Relaxed surfaces of Sb4Ga3InSe4Mg4 (P3m1)

Miller indices refer to the conventional cell with roughly a = 4.3 Å, c = 28.0 Å. A slab's termination, or an adsorbate's site, needn't be the most stable one. Unless it was free, the lattice is the bulk crystal's, which may come from another functional.

A (11-20) slab (15 Ga, 5 In, 20 Mg, 20 Sb and 20 Se atoms), relaxed in r2SCAN+rVV10:
80
Lattice="7.4702 0 0 0 28.0659 0 0 0 22.9659" pbc="T T F"
Sb 3.473 10.653 6.486
Sb 3.63 0.224 6.894
Sb 6.092 3.702 6.889
Sb 1.093 7.169 6.867
Se 6.157 14.254 7.143
Se 1.401 17.607 7.212
Se 6.294 21.091 7.222
Se 1.314 24.531 7.237
In 5.862 11.669 7.374
Ga 3.393 8.186 7.563
Ga 5.901 1.172 7.696
Ga 0.918 4.639 7.678
Mg 0.925 15.251 7.724
Mg 1.048 22.14 7.738
Mg 6.707 18.734 7.755
Mg 3.516 25.649 7.773
In 2.663 11.516 9.063
Ga 2.605 0.852 9.25
Ga 5.063 4.401 9.238
Ga 0.094 7.856 9.233
Sb 0.08 10.532 9.213
Sb 0.085 0.022 9.341
Sb 2.568 3.533 9.346
Sb 5.026 7.095 9.302
Mg 5.049 15.055 9.31
Mg 2.586 18.414 9.329
Mg 5.072 21.842 9.333
Mg 0.061 25.269 9.336
Se 2.583 14.198 9.356
Se 5.074 17.602 9.382
Se 2.608 20.97 9.395
Se 5.073 24.403 9.391
Sb 3.774 0.01 11.483
Ga 6.268 0.908 11.483
Sb 6.249 3.601 11.483
Ga 1.294 4.409 11.483
Sb 1.278 7.086 11.483
Ga 3.782 7.936 11.483
Sb 3.758 10.611 11.483
In 6.348 11.58 11.483
Se 6.304 14.259 11.483
Mg 1.337 15.01 11.483
Se 1.337 17.566 11.483
Mg 6.33 18.447 11.483
Se 6.338 21 11.483
Mg 1.345 21.847 11.483
Se 1.312 24.404 11.483
Mg 3.804 25.233 11.483
Sb 0.085 0.022 13.624
Sb 2.568 3.533 13.62
Se 2.583 14.198 13.609
Se 5.074 17.602 13.584
Mg 2.586 18.414 13.637
Se 2.608 20.97 13.57
Mg 5.072 21.842 13.633
Se 5.073 24.403 13.575
Mg 0.061 25.269 13.63
Ga 2.605 0.852 13.716
Ga 5.063 4.401 13.728
Sb 5.026 7.095 13.664
Ga 0.094 7.856 13.733
Mg 5.049 15.055 13.656
Sb 0.08 10.532 13.753
In 2.663 11.516 13.903
Mg 0.925 15.251 15.242
Mg 6.707 18.734 15.21
Mg 1.048 22.14 15.228
Mg 3.516 25.649 15.193
Ga 5.901 1.172 15.269
Ga 0.918 4.639 15.288
Ga 3.393 8.186 15.403
In 5.862 11.669 15.592
Se 6.294 21.091 15.744
Se 1.314 24.531 15.729
Se 6.157 14.254 15.823
Se 1.401 17.607 15.754
Sb 3.63 0.224 16.072
Sb 6.092 3.702 16.077
Sb 1.093 7.169 16.099
Sb 3.473 10.653 16.48

A (0001) slab (3 Ga, 1 In, 4 Mg, 4 Sb and 4 Se atoms), relaxed in r2SCAN+rVV10 with the first 10 atoms held:
16
Lattice="4.3129 0 0 -2.1565 3.7351 0 0 0 39.7239" pbc="T T F"
Mg 2.156 1.245 11.726
Se 2.156 1.245 14.265
Mg 0 2.49 15.083
Se 0 2.49 17.62
Mg 2.156 1.245 18.431
Se 2.156 1.245 20.973
Mg 0 0 21.797
Sb 0 0 24.615
Ga 0 2.49 25.485
Sb 0 2.49 28.163
Sb 0 0 6.933
In 0 2.49 8.264
Se 0 2.49 10.965
Ga 2.156 1.245 29.01
Sb 2.156 1.245 31.737
Ga 0 0 32.531

A (11-21) slab (15 Ga, 5 In, 20 Mg, 20 Sb and 20 Se atoms), relaxed in r2SCAN+rVV10 with the first 30 atoms held:
80
Lattice="7.4702 0 0 3.7351 28.1486 0 0 0 25.0074" pbc="T T F"
Ga 2.49 0.555 10.64
Sb 3.735 27.836 10.573
Sb 2.49 3.225 10.845
Ga 4.98 4.077 10.911
Sb 4.98 6.751 11.116
Ga 7.47 7.603 11.182
Sb 7.47 10.277 11.387
In 2.49 11.361 11.47
Se 2.49 14.028 11.675
Mg 4.98 14.819 11.736
Se 4.98 17.351 11.931
Mg 2.49 18.167 11.993
Se 9.96 20.697 12.188
Mg 4.98 21.505 12.25
Se 4.98 24.039 12.444
Mg 7.47 24.861 12.508
Sb 7.47 27.671 12.723
Ga 6.225 0.39 12.79
Sb 6.225 3.06 12.995
Ga 1.245 3.911 13.061
Sb 1.245 6.586 13.266
Ga 3.735 7.438 13.332
Sb 3.735 10.112 13.537
In 6.225 11.196 13.62
Se 6.225 13.863 13.825
Mg 8.715 14.654 13.886
Se 8.715 17.186 14.081
Mg 6.225 18.002 14.143
Se 6.225 20.531 14.338
Mg 8.715 21.34 14.4
Se 2.217 14.247 7.415
Se 4.989 17.571 7.668
In 8.956 11.747 7.829
Se 9.922 21.087 7.922
Mg 4.457 15.198 8.067
Sb 3.523 0.133 8.222
Se 4.965 24.5 8.193
Mg 2.846 18.695 8.281
Sb 5.983 3.584 8.479
Mg 4.681 22.083 8.511
Sb 8.402 7.081 8.715
Mg 7.162 25.57 8.837
Sb 3.715 10.421 8.95
In 6.368 11.395 9.042
Ga 5.809 0.997 9.057
Ga 0.805 4.473 9.306
Ga 3.27 7.833 9.494
Se 6.16 14.067 9.592
Mg 8.611 14.976 9.609
Se 8.681 17.498 9.85
Mg 6.192 18.281 9.812
Se 6.237 20.815 10.089
Mg 8.706 21.67 10.091
Se 8.728 24.212 10.347
Mg 3.729 25.036 10.36
Se 8.754 23.911 14.534
Mg 3.744 24.771 14.658
Sb 3.801 27.58 14.882
Ga 2.588 0.251 15.016
Sb 2.548 2.934 15.137
Ga 5.06 3.73 15.274
Sb 5.114 6.394 15.335
Ga 7.556 7.409 15.514
Mg 4.556 14.708 15.582
Mg 2.893 18.177 15.782
Sb 7.21 10.019 15.991
In 2.598 10.952 16.035
Se 2.354 13.608 15.957
Mg 4.682 21.584 16.075
Se 5.066 17.034 16.205
Mg 7.229 25.069 16.248
Se 9.928 20.492 16.475
Ga 5.935 0.547 16.609
Se 5.012 23.938 16.709
Ga 0.983 4.106 16.867
Ga 3.613 7.626 17.071
Sb 7.393 27.654 17.316
Sb 6.156 3.022 17.585
Sb 4.745 9.956 17.748
Sb 1.263 6.606 17.783

A (11-22) slab (15 Ga, 5 In, 20 Mg, 20 Sb and 20 Se atoms), relaxed in r2SCAN+rVV10 with the first 28 atoms held:
80
Lattice="7.4702 0 0 0 28.3954 0 0 0 24.9223" pbc="T T F"
Sb 4.98 6.365 10.731
Se 6.225 20.517 10.724
Mg 1.245 21.318 10.847
Ga 0 7.209 10.86
Se 1.245 23.831 11.233
Sb 0 9.86 11.268
In 2.49 10.935 11.433
Mg 3.735 24.645 11.358
Se 2.49 13.578 11.839
Sb 3.735 27.43 11.786
Ga 6.225 28.291 11.918
Mg 4.98 14.363 11.96
Sb 6.225 2.542 12.325
Se 4.98 16.873 12.345
Ga 1.245 3.386 12.455
Mg 2.49 17.682 12.47
Sb 1.245 6.038 12.862
Se 2.49 20.189 12.855
Ga 3.735 6.882 12.992
Mg 4.98 20.99 12.978
Sb 3.735 9.533 13.399
Se 4.98 23.503 13.364
Mg 0 24.317 13.489
In 6.225 10.607 13.564
Sb 0 27.103 13.917
Se 6.225 13.251 13.971
Ga 2.49 27.963 14.05
Mg 1.245 14.036 14.091
In 1.519 11.529 7.319
Sb 3.841 27.939 7.539
Se 2.269 14.15 7.605
Sb 6.074 3.465 7.815
Se 4.997 17.443 8.116
Ga 5.887 0.89 8.264
Mg 4.495 15.009 8.327
Sb 1.011 6.927 8.389
Se 2.383 20.837 8.622
Ga 0.894 4.312 8.745
Mg 2.802 18.406 8.777
Sb 3.714 10.327 8.878
In 6.473 11.128 8.872
Se 4.845 24.22 9.09
Ga 3.326 7.748 9.242
Mg 4.619 21.765 9.208
Sb 0.088 27.814 9.645
Ga 2.614 0.262 9.722
Mg 7.082 25.085 9.725
Se 6.173 13.778 9.792
Mg 1.15 14.627 9.805
Sb 2.536 2.892 10.187
Ga 5.039 3.738 10.259
Se 1.197 17.157 10.315
Mg 6.197 17.964 10.292
Sb 2.525 2.22 14.439
Se 1.216 16.58 14.442
Ga 5.032 3.043 14.639
Mg 6.185 17.306 14.614
Sb 5.101 5.684 14.922
Se 6.198 19.896 14.985
Mg 1.239 20.571 15.068
Ga 0.079 6.688 15.166
Se 1.399 23.172 15.344
Mg 3.798 24.401 15.559
Ga 5.885 28.165 15.73
Mg 4.555 13.934 15.775
Sb 7.194 9.253 15.863
In 2.591 10.146 15.952
Se 2.35 12.834 16.085
Ga 0.987 3.289 16.257
Mg 2.826 17.329 16.261
Sb 3.585 27.077 16.302
Se 5.027 16.232 16.608
Mg 4.525 20.725 16.723
Ga 3.603 6.765 16.755
Mg 6.961 23.464 16.804
Sb 6.156 2.136 16.878
Se 2.348 19.603 17.137
Sb 1.251 5.693 17.373
Sb 4.723 9.03 17.613
Se 4.76 23.046 17.639

A (11-22) slab (15 Ga, 5 In, 20 Mg, 20 Sb and 20 Se atoms), relaxed in r2SCAN+rVV10 with the first 28 atoms held:
80
Lattice="7.4702 0 0 0 28.3954 0 0 0 24.9223" pbc="T T F"
Sb 4.98 6.365 10.731
Se 6.225 20.517 10.724
Mg 1.245 21.318 10.847
Ga 0 7.209 10.86
Se 1.245 23.831 11.233
Sb 0 9.86 11.268
In 2.49 10.935 11.433
Mg 3.735 24.645 11.358
Se 2.49 13.578 11.839
Sb 3.735 27.43 11.786
Ga 6.225 28.291 11.918
Mg 4.98 14.363 11.96
Sb 6.225 2.542 12.325
Se 4.98 16.873 12.345
Ga 1.245 3.386 12.455
Mg 2.49 17.682 12.47
Sb 1.245 6.038 12.862
Se 2.49 20.189 12.855
Ga 3.735 6.882 12.992
Mg 4.98 20.99 12.978
Sb 3.735 9.533 13.399
Se 4.98 23.503 13.364
Mg 0 24.317 13.489
In 6.225 10.607 13.564
Sb 0 27.103 13.917
Se 6.225 13.251 13.971
Ga 2.49 27.963 14.05
Mg 1.245 14.036 14.091
In 1.492 11.538 7.373
Sb 3.77 28.053 7.467
Se 2.261 14.148 7.605
Sb 6.069 3.447 7.812
Se 4.994 17.435 8.119
Ga 5.878 0.866 8.263
Mg 4.491 15.004 8.328
Sb 1 6.916 8.385
Se 2.386 20.84 8.622
Ga 0.886 4.299 8.74
Mg 2.804 18.409 8.78
Sb 3.696 10.313 8.869
In 6.446 11.119 8.895
Se 4.841 24.229 9.086
Ga 3.319 7.728 9.231
Mg 4.62 21.773 9.21
Sb 0.087 27.809 9.649
Ga 2.61 0.259 9.725
Mg 7.082 25.081 9.725
Se 6.172 13.77 9.789
Mg 1.149 14.629 9.811
Sb 2.534 2.891 10.189
Ga 5.042 3.734 10.257
Se 1.196 17.158 10.313
Mg 6.196 17.965 10.294
Sb 2.525 2.221 14.439
Se 1.219 16.58 14.441
Ga 5.031 3.047 14.637
Mg 6.189 17.305 14.614
Sb 5.099 5.686 14.922
Se 6.203 19.893 14.977
Mg 1.24 20.575 15.074
Ga 0.075 6.7 15.164
Se 1.391 23.178 15.35
Mg 3.787 24.397 15.555
Ga 5.887 28.165 15.733
Mg 4.556 13.935 15.776
Sb 7.188 9.262 15.866
In 2.577 10.148 15.948
Se 2.351 12.84 16.081
Ga 0.982 3.288 16.255
Mg 2.832 17.332 16.26
Sb 3.588 27.072 16.299
Se 5.032 16.233 16.608
Mg 4.542 20.731 16.722
Ga 3.592 6.765 16.751
Mg 6.948 23.546 16.792
Sb 6.151 2.137 16.876
Se 2.363 19.608 17.134
Sb 1.242 5.691 17.366
Sb 4.698 9.032 17.603
Se 4.763 23.056 17.632
